Relaxed surfaces of PGe24N31 (R3m)

Miller indices refer to the conventional cell with roughly a = 11.7 Å, c = 14.3 Å. A slab's termination, or an adsorbate's site, needn't be the most stable one. Unless it was free, the lattice is the bulk crystal's, which may come from another functional.

A (10-11) slab (48 Ge, 62 N and 2 P atoms), relaxed in r2SCAN with the first 51 atoms held:
112
Lattice="8.2862 0 0 -0.0286 8.2861 0 0 0 29.5078" pbc="T T F"
Ge 6.246 2.033 11.983
N 4.182 2.139 12.024
N 6.133 4.097 12.024
N 0.063 6.266 12.046
N 1.992 8.202 12.046
N 6.308 0.017 12.146
N 8.263 1.978 12.146
Ge 4.133 4.139 12.127
Ge 2.058 6.207 12.12
Ge -0.003 8.26 12.104
N 2.131 4.212 12.195
N 4.053 6.141 12.195
Ge 3.12 1.021 13.147
Ge 7.247 5.163 13.147
N 8.263 0.023 14.108
N 2.103 6.162 14.127
Ge 0.132 2.041 14.164
P 6.203 2.076 14.198
Ge 2.034 4.19 14.202
N 3.989 4.282 14.155
Ge 4.074 6.238 14.202
Ge 6.217 8.147 14.164
N 2.041 2.149 14.272
N 0.085 4.105 14.269
N 6.115 6.237 14.272
N 4.153 8.187 14.269
Ge 1.018 7.243 15.236
Ge 4.947 3.328 15.446
N 0.085 2.153 16.227
N 1.973 4.096 16.212
N 4.168 6.299 16.212
N 6.105 8.194 16.227
Ge 4.133 0.011 16.269
N 2.131 0.079 16.342
Ge 2.034 2.087 16.313
Ge 8.26 4.154 16.269
Ge 6.178 6.245 16.313
N 8.185 6.155 16.342
N 3.989 2.04 16.405
N 6.232 4.29 16.405
Ge 7.247 1.035 17.289
Ge 3.057 5.211 17.323
Ge 2.058 0.012 18.337
N 4.053 0.086 18.27
N 2.103 2.019 18.285
N 8.185 4.233 18.27
N 6.246 6.176 18.285
Ge 8.253 6.229 18.337
Ge 4.074 2.094 18.361
N 6.115 2.163 18.36
Ge 6.178 4.205 18.361
Ge 5.178 3.097 6.898
Ge 1.044 7.218 6.897
N 0.096 2.158 7.905
N 1.969 4.039 7.916
N 4.225 6.303 7.916
N 6.1 8.182 7.905
N 2.183 0.087 8.046
N 4.046 1.966 8.047
N 6.306 4.233 8.047
N 8.178 6.103 8.046
Ge 2.007 2.124 8.136
Ge 6.14 6.272 8.136
Ge 0.057 4.069 8.151
Ge 4.189 8.215 8.151
Ge 7.267 1.016 8.938
Ge 3.096 5.172 8.957
N 2.14 1.993 10.031
N 6.272 6.139 10.031
N 4.083 0.061 10.051
Ge 4.123 2.082 10.053
N 6.142 2.137 10.063
N 4.202 4.07 10.102
Ge 6.19 4.156 10.053
N 8.21 4.203 10.051
Ge -0.002 6.208 10.055
N 1.989 6.275 10.1
N 0.059 8.199 10.09
Ge 2.05 8.266 10.055
Ge 1.052 3.103 11.106
Ge 5.158 7.223 11.106
N 4.168 4.104 18.391
N 1.946 6.318 18.432
N 0.032 8.226 18.38
Ge 1.005 3.129 19.334
Ge 5.132 7.27 19.334
Ge 8.239 0.047 20.294
Ge 6.157 2.122 20.339
N 4.166 2.162 20.303
N 6.11 4.113 20.303
N 6.276 0.118 20.4
N 8.161 2.01 20.4
N 2.104 4.224 20.397
Ge 4.116 4.156 20.383
N 4.041 6.168 20.397
N 0.016 6.346 20.41
N 1.911 8.248 20.41
Ge 2.017 6.248 20.477
Ge 3.061 1.101 21.515
Ge 7.168 5.221 21.515
N 6.157 2.122 22.337
Ge -0.001 2.161 22.33
Ge 1.864 4.144 22.302
Ge 4.12 6.407 22.302
Ge 6.097 8.28 22.33
N 4.244 4.029 22.364
N 2.303 5.962 22.437
N 1.936 2.245 22.528
N -0.001 4.06 22.47
N 6.02 6.343 22.528
N 4.198 8.274 22.47
P 5.172 3.104 23.269
